Relaxed point defects in Nb3Ru (Pm-3n)

Each is one defect in a periodic cell, named by the atoms that it adds and removes. Nearby atoms may have rearranged, and its site needn't be the most stable one. Unless it was free, the lattice is the bulk crystal's, which may come from another functional.

One interstitial O atom (Nb12ORu4), relaxed in r2SCAN with the lattice free:
17
Lattice="-5.1375 -5.1375 -0.1101 -0.11 5.1375 -5.1375 5.1375 -0.1101 -5.1375" pbc="T T T"
Nb 1.21 -0.209 -7.879
Nb -1.41 -0.133 -7.819
Ru 2.504 2.499 -7.758
Nb -0.029 -2.694 -6.519
O 1.21 1.205 -6.464
Nb -0.205 2.62 -6.464
Nb -2.59 -1.313 -5.22
Ru -0.084 -0.088 -5.17
Nb -2.689 1.26 -5.226
Nb 2.564 -1.414 -5.126
Nb 2.625 1.205 -5.05
Nb -0.035 -2.594 -3.946
Nb -0.128 2.56 -3.845
Nb -1.308 -0.039 -2.665
Ru -2.607 -2.611 -2.648
Nb 1.265 -0.033 -2.565
Ru -0.001 -0.005 -0.006
